Relaxed structures: amorphous Ta55Nb37Ba8 oxide

A learned potential made each cell by melting and quenching, and DFT then relaxed it at 0 K.

A cell of the glass, with its volume free (Ba2Nb11O72Ta17), relaxed in r2SCAN+rVV10:
102
Lattice="11.271 0 0 0 11.271 0 0 0 11.271" pbc="T T T"
Nb 10.587 2.368 0.005
Nb 2.157 0.544 0.139
Nb 5.875 6.53 0.197
O 9.696 6.617 0.373
Nb 0.108 7.482 0.359
Ta 7.321 9.703 0.524
Ta 5.272 0.995 0.794
O 4.978 2.97 0.812
O 1.059 2.709 0.927
O 10.311 4.143 0.864
O 7.123 7.917 0.943
O 5.583 10.293 0.876
O 0.675 11.193 0.997
O 9.759 1.274 1.147
O 2.791 4.963 1.062
Ta 0.913 4.612 1.408
O 7.523 5.163 1.369
O 3.496 0.543 1.478
O 10.942 8.907 1.596
Ta 10.129 10.642 1.734
O 5.023 5.983 1.782
O 0.739 6.506 1.996
O 8.24 10.298 2.157
Ta 4.213 4.209 2.41
O 6.143 1.094 2.542
Ba 3.042 7.605 2.729
O 3.031 2.759 2.879
O 5.902 3.894 3.185
O 0.636 4.196 3.265
Ta 7.344 5.189 3.315
O 10.537 0.13 3.388
O 9.218 5.301 3.477
O 3.411 5.12 3.843
O 6.678 6.843 3.792
Ta 6.519 0.355 4.215
O 6.239 9.767 4.253
Nb 2.002 3.062 4.478
O 10.044 3.04 4.642
O 1.695 10.372 4.632
O 1.06 1.587 4.692
Ta 10.732 4.984 4.691
O 10.926 6.869 4.898
O 7.998 1.199 5.031
O 9.765 9.682 5.026
O 7.461 4.128 5.069
Nb 11.213 10.995 5.111
O 5.249 1.104 5.28
O 2.963 7.913 5.345
Nb 6.711 8.122 5.357
O 1.136 4.507 5.641
O 3.389 2.743 5.724
Ta 8.615 2.896 5.79
O 8.383 7.428 5.803
Ta 10.145 8.148 6.175
Ta 2.416 9.412 6.198
O 5.515 7.232 6.259
O 9.795 4.697 6.426
Ba 3.582 5.5 6.549
O 0.437 9.417 6.463
O 3.793 10.675 6.482
O 10.7 0.805 6.587
O 6.817 9.569 6.788
Ta 4.069 1.325 6.905
O 10.923 6.872 7.477
O 2.206 1.064 7.61
O 8.225 2.627 7.657
O 9.275 8.862 7.776
O 5.684 0.737 7.944
O 0.188 3.154 7.884
Nb 11.006 5.084 7.995
O 4.268 2.882 8.076
O 2.364 8.956 8.1
Ta 0.437 1.345 8.21
Ta 6.488 10.338 8.391
O 1.574 5.392 8.482
O 8.224 0.072 8.688
O 11.106 10.822 8.85
O 3.539 6.833 8.983
O 4.867 9.58 9.043
Ta 9.666 9.805 9.318
Ta 7.916 1.917 9.414
O 9.817 4.991 9.401
O 9.945 1.758 9.516
O 6.416 3.116 9.559
Nb 3.328 8.655 9.651
O 7.425 9.308 9.846
Nb 4.559 3.187 9.958
O 2.7 3.723 10.023
O 1.016 1.553 10.116
Nb 2.59 5.61 10.136
O 10.784 8.457 10.1
O 7.269 5.953 10.202
O 4.09 1.322 10.417
O 4.683 5.161 10.438
O 2.585 10.235 10.58
O 6.846 0.801 10.836
O 8.583 3.114 10.865
O 0.729 5.546 10.904
O 2.079 7.591 10.991
O 4.709 7.85 11.048
Ta 8.711 5.101 11.059
O 9.229 10.313 11.195

A cell of the glass, with its volume free (Ba3Nb11O68Ta15), relaxed in r2SCAN+rVV10:
97
Lattice="11.1472 0 0 0 11.1472 0 0 0 11.1472" pbc="T T T"
Ta 9.197 7.868 0
Ta 8.757 0.258 0.122
O 4.366 2.822 0.21
O 10.917 6.959 0.368
O 9.571 9.712 0.542
Ta 7.912 3.299 0.632
O 0.862 3.532 0.628
O 5.182 6.514 0.584
Ta 0.889 1.68 0.822
Ta 0.872 5.476 0.84
O 7.175 10.776 1.205
O 4.974 9.236 1.332
O 8.757 1.532 1.786
O 8.804 7.589 1.911
O 6.345 2.525 2.043
O 4.268 4.578 2.046
O 2.142 6.42 1.962
O 4.433 0.492 2.079
Nb 4.307 2.342 2.112
O 0.784 0.325 2.211
Ba 2.372 9.146 2.2
O 2.371 2.255 2.315
O 8.389 3.958 2.405
O 11.096 5.182 2.482
Nb 5.933 10.424 2.515
O 10.995 2.757 3.197
Ta 7.883 2.346 3.321
Ta 3.416 5.78 3.298
O 6.865 8.999 3.39
Ta 8.752 8.519 3.538
O 3.889 7.492 3.625
O 6.815 0.621 3.825
O 10.67 8.828 3.784
Ta 1.098 1.393 3.858
O 4.566 2.649 3.989
Nb 0.177 4.416 4.215
O 2.031 4.917 4.249
O 4.589 9.972 4.204
O 2.69 0.631 4.54
O 6.997 3.531 4.677
O 8.321 7.197 4.722
O 11.076 0.3 4.777
O 8.729 10.159 4.77
O 4.707 5.369 4.888
O 10.978 6.237 4.9
O 8.704 1.782 5.022
O 1.105 2.786 5.354
Nb 5.149 3.665 5.46
O 9.765 4.189 5.473
Nb 11.012 9.682 5.493
Ba 5.766 7.673 5.603
O 1.651 9.537 5.566
Ta 7.472 0.215 5.726
Nb 3.794 10.682 5.709
O 5.521 0.379 6.115
Nb 9.541 6.299 6.108
O 3.717 3.128 6.497
Nb 8.181 3.332 6.474
O 7.918 5.403 6.533
O 9.852 8.3 6.568
O 3.917 9.185 6.893
O 6.294 3.519 7.042
O 7.485 9.832 7.006
Ta 1.918 2.69 7.149
O 2.908 0.803 7.169
O 7.771 1.446 7.167
O 10.394 10.677 7.191
O 1.423 4.538 7.381
O 10.282 6.035 7.801
Ta 9.123 9.659 8.031
O 0.816 1.554 8.217
O 9.073 3.629 8.157
O 2.726 6.85 8.356
O 1.557 9.602 8.698
Ba 5.538 1.707 8.824
Ta 3.342 8.603 8.779
Nb 2.092 0.201 8.916
O 2.766 3.114 8.925
Ta 2.408 5.023 8.991
O 5.243 8.22 9.04
O 3.838 10.707 9.195
O 4.428 4.976 9.277
Nb 9.818 4.969 9.316
O 9.718 8.474 9.357
O 8.531 10.832 9.449
O 0.556 5.13 9.838
O 8.703 6.207 10.081
O 7.548 1.765 10.675
O 3.317 8.414 10.664
O 2.035 0.85 10.768
O 9.469 3.859 10.92
O 7.268 8.285 10.934
O 6.575 4.376 11.028
O 2.677 5.255 10.989
Nb 5.397 8.15 10.968
O 10.463 1.139 11.08
Ta 4.665 4.726 11.121

A cell of the glass, with its volume free (Ba2Nb11O72Ta17), relaxed in r2SCAN+rVV10:
102
Lattice="11.2579 0 0 0 11.2579 0 0 0 11.2579" pbc="T T T"
O 1.665 3.56 0.207
O 6.483 0.283 0.304
Nb 2.864 0.499 0.634
O 8.866 3.055 0.89
O 5.243 8.753 1.042
Ta 3.696 7.577 1.068
O 2.742 5.837 1.309
O 11.056 4.481 1.429
O 7.874 5.116 1.549
O 1.532 0.187 1.787
Ba 8.965 11.168 1.755
O 5.51 3.758 1.977
O 5.153 6.462 1.996
O 4.112 1.081 2.081
Ta 1.689 4.625 2.132
O 9.234 8.636 2.189
Ta 9.326 3.989 2.525
Ta 6.337 5.343 2.769
O 3.015 8.185 2.78
O 2.724 3.29 2.92
Nb 4.672 2.481 3.087
O 9.26 2.139 3.201
O 9.764 5.914 3.239
O 6.457 1.831 3.531
O 1.286 5.782 3.588
Ta 9.088 7.685 3.672
O 7.308 6.882 3.771
O 7.868 4.1 3.89
O 10.861 3.823 4.053
O 5.44 8.612 4.05
Ba 1.398 1.153 4.283
O 5.171 4.839 4.281
O 11.197 10.246 4.284
O 3.263 10.526 4.354
Nb 3.533 8.826 4.472
Nb 7.938 2.163 4.668
Ta 11.051 5.516 4.833
O 8.802 0.371 4.862
O 4.172 1.975 4.863
O 10.703 7.634 4.866
O 8.175 8.929 4.955
Ta 6.508 8.087 5.476
O 1.964 8.389 5.629
Ta 0.151 9.36 5.821
O 3.479 6.352 5.87
O 6.814 1.123 6.038
O 9.446 5.603 5.993
O 6.684 6.283 6.148
O 8.839 3.001 6.2
O 6.384 3.629 6.197
Ta 4.845 5.089 6.177
O 0.906 5.444 6.408
O 4.658 8.53 6.379
Nb 8.24 10.769 6.457
Ta 5.11 1.934 6.595
O 1.175 10.803 6.65
O 3.901 3.621 6.734
Ta 8.019 4.632 6.741
O 6.776 9.569 6.843
O 9.829 9.827 6.781
O 4.623 0.157 6.86
Nb 1.952 6.908 7.011
O 0.502 8.021 7.65
Nb 4.783 9.795 7.886
O 8.438 0.441 8.049
O 5.297 5.666 8.026
O 2.72 1.638 8.139
O 11.146 1.14 8.317
O 5.505 2.265 8.438
O 3.045 10.007 8.363
Ta 1.512 0.112 8.467
O 8.071 4.454 8.548
O 8.47 7.505 8.462
O 2.591 7.07 8.689
O 1.057 3.752 9.031
Ta 9.558 1.361 9.343
O 5.421 8.712 9.324
O 5.637 11.134 9.299
Nb 2.573 2.86 9.641
O 0.82 9.966 9.567
O 3.769 4.258 9.656
Ta 5.319 5.398 9.847
Nb 0.996 8.08 9.762
O 9.979 3.223 9.898
O 7.789 2.151 9.985
Ta 5.898 1.637 10.185
O 0.777 6.111 10.209
Nb 8.64 7.43 10.165
O 1.769 1.074 10.345
O 7.134 6.01 10.427
O 10.452 8.062 10.37
O 6.162 3.751 10.646
Ta 0.102 4.477 10.591
O 9.834 0.272 10.699
Nb 8.143 4.128 10.682
O 9.547 5.523 10.656
O 4.411 6.702 10.722
O 4.116 1.944 10.857
O 7.649 8.982 10.861
Ta 5.904 9.786 10.875
O 2.186 8.177 11.243
O 3.795 10.365 11.209

A cell of the glass, with its volume free (Ba2Nb11O72Ta17), relaxed in r2SCAN+rVV10:
102
Lattice="11.5581 0 0 0 11.5581 0 0 0 11.5581" pbc="T T T"
O 6.297 8.191 0.094
O 3.587 0.278 0.195
O 6.091 1.808 0.329
O 9.171 8.917 0.414
O 6.653 10.866 0.529
O 3.615 8.719 0.711
O 0.729 9.049 0.8
Nb 0.211 5.136 0.898
O 1.111 1.593 1.032
Nb 7.539 9.363 1.064
O 10.422 10.991 1.435
O 7.665 3.401 1.533
O 3.877 4.639 1.585
Nb 5.359 7.013 1.625
O 1.366 6.576 1.823
Ta 2.161 8.339 1.773
O 10.298 4.632 1.922
O 6.346 5.716 2.171
O 1.39 4.083 2.257
O 6.521 8.475 2.555
O 10.05 1.877 2.766
Ba 5.295 2.644 2.792
Ta 9.079 3.391 2.797
O 3.745 7.023 2.753
O 8.189 10.362 2.804
Nb 1.18 1.932 2.902
Nb 2.709 5.277 3.121
O 2.889 1.745 3.23
O 2.342 9.32 3.335
Ta 10.295 11.039 3.345
O 0.457 0.332 3.619
O 10.75 9.432 3.84
O 4.868 10.103 3.833
Ta 6.716 9.944 4.029
O 7.674 2.648 4.101
O 3.78 4.413 4.27
O 9.497 4.388 4.389
O 0.556 3.098 4.46
O 1.721 6.252 4.498
O 6.876 0.129 4.842
Nb 3.345 9.575 5.008
O 9.549 0.217 5.151
O 7.18 8.842 5.382
Ta 7.881 1.553 5.612
Ta 10.88 3.856 5.571
O 2.941 11.215 5.627
O 1.866 8.659 5.839
O 11.184 5.649 5.993
Nb 0.996 7.003 6.087
O 9.636 2.419 6.191
O 4.626 8.714 6.174
O 6.379 2.366 6.557
O 6.453 6.387 6.642
O 0.81 0.6 6.814
Ba 4.548 4.597 6.799
Nb 10.555 0.551 6.878
O 11.071 7.96 7.019
O 3.197 2.402 7.141
Ta 6.31 8.096 7.057
O 0.335 3.392 7.225
Ta 2.828 0.68 7.34
O 4.789 0.11 7.362
O 2.176 6.298 7.351
O 8.084 0.732 7.489
O 10.195 10.49 7.596
O 7.95 8.783 7.861
Nb 6.099 1.178 8.129
Ta 9.847 8.609 8.237
O 10.366 1.548 8.628
O 5.37 7.814 8.772
O 9.59 4.092 8.926
Ta 11.361 3.359 8.991
O 9.301 6.908 9.025
O 2.548 0.275 9.13
O 0.257 5.42 9.062
O 3.514 4.978 9.243
O 7.252 2.547 9.323
Ta 2.032 6.106 9.332
O 4.871 1.507 9.532
O 6.898 0.023 9.554
Nb 8.718 0.96 9.625
O 1.176 2.379 9.772
O 2.71 7.805 9.783
O 10.863 8.923 9.774
Ta 9.768 5.553 10.182
O 4.81 10.06 10.234
Nb 4.55 8.262 10.388
O 9.445 11.033 10.361
O 5.63 4.156 10.82
O 0.601 11.294 10.82
Ta 1.984 1.07 10.939
Ta 5.316 0.304 10.984
O 11.111 4.036 11.008
O 8.213 5.01 11.044
O 8.906 2.047 11.098
O 3.159 2.757 11.242
Ta 7.276 3.28 11.163
Ta 3.808 4.455 11.242
O 1.939 5.35 11.153
O 4.566 6.483 11.441
Ta 10.893 10.03 11.425
O 10.83 6.51 11.536

A cell of the glass, with its volume free (Ba3Nb11O68Ta15), relaxed in r2SCAN+rVV10:
97
Lattice="11.1741 0 0 0 11.1741 0 0 0 11.1741" pbc="T T T"
O 9.159 9.079 0.267
O 0.401 10.332 0.326
O 4.889 0.742 0.548
O 1.855 4.03 0.55
Ta 6.873 5.224 0.716
Ba 2.807 7.019 0.667
O 5.352 6.171 0.819
O 9.639 1.031 0.978
O 2.206 1.472 0.989
O 8.833 3.988 0.971
O 8.072 6.699 0.998
Ta 0.411 0.772 1.215
Ta 4.734 10.153 1.224
Ta 8.203 10.869 1.208
Nb 5.691 2.257 1.405
O 4.035 3.13 1.365
O 6.559 9.679 1.489
O 7.242 1.153 1.833
O 3.094 9.343 1.926
Nb 9.058 7.955 2.127
O 6.5 4.091 2.289
Nb 2.419 3.408 2.354
O 10.596 7.212 2.452
O 9.008 9.87 2.627
O 0.492 2.395 2.742
O 0.651 11.015 2.873
O 1.662 5.013 2.999
O 4.351 10.899 3.332
O 5.461 2.06 3.357
O 3.43 7.357 3.377
O 3.959 4.355 3.538
O 2.707 2.092 3.819
O 8.181 7.406 3.76
Nb 3.042 9.477 3.887
Ba 10.334 4.792 4.079
Ta 6.289 3.772 4.248
Ta 0.947 1.112 4.256
Ta 3.066 5.839 4.305
O 1.31 8.76 4.488
O 8.017 3.483 4.571
Nb 4.336 1.298 4.856
O 2.376 11.11 4.905
O 6.161 5.557 4.964
O 1.417 6.204 5.183
O 10.632 0.397 5.25
O 4.107 8.964 5.301
O 0.591 2.7 5.513
O 5.228 2.836 5.584
O 10.178 7.278 5.575
Nb 8.292 7.993 5.571
O 6.721 9.005 5.569
O 5.324 0.117 5.841
O 3.993 6.091 6.009
Nb 0.732 7.86 6.014
O 9.149 9.499 6.403
O 3.161 1.69 6.578
O 2.36 4.329 6.753
Ta 5.821 6.002 6.806
O 7.667 6.759 6.802
Ta 5.283 9.556 6.771
O 0.604 9.567 7.016
Ta 10.21 10.921 6.986
Ta 1.657 2.581 7.07
O 2.383 7.706 7.184
O 8.717 0.867 7.461
O 6.502 4.374 7.494
O 0.713 0.826 7.584
O 0.473 6.143 7.553
O 5.46 7.792 7.608
Nb 2.616 5.947 7.696
O 3.655 10.127 7.747
O 6.488 10.379 8.127
O 4.49 5.447 8.4
Nb 1.992 10.571 8.389
O 6.073 2.069 8.696
Ta 7.401 0.767 8.825
O 1.348 3.173 8.886
O 9.953 7.639 9.022
O 10.182 10.351 8.975
Ta 5.66 3.93 9.185
Ta 11.167 6.203 9.394
O 1.996 5.957 9.511
O 1.471 9.214 9.499
O 2.415 0.773 9.602
O 8.515 2.231 9.731
O 3.92 3.306 9.779
O 10.232 4.636 9.846
O 6.836 5.342 9.918
Ba 6.845 8.242 9.971
Nb 10.715 9.078 10.241
Ta 2.282 2.611 10.448
O 7.618 11.015 10.477
Nb 9.674 3.075 10.836
O 0.217 2.187 10.912
O 0.305 7.346 10.933
O 4.552 9.137 10.909
O 6.282 3.331 11.073
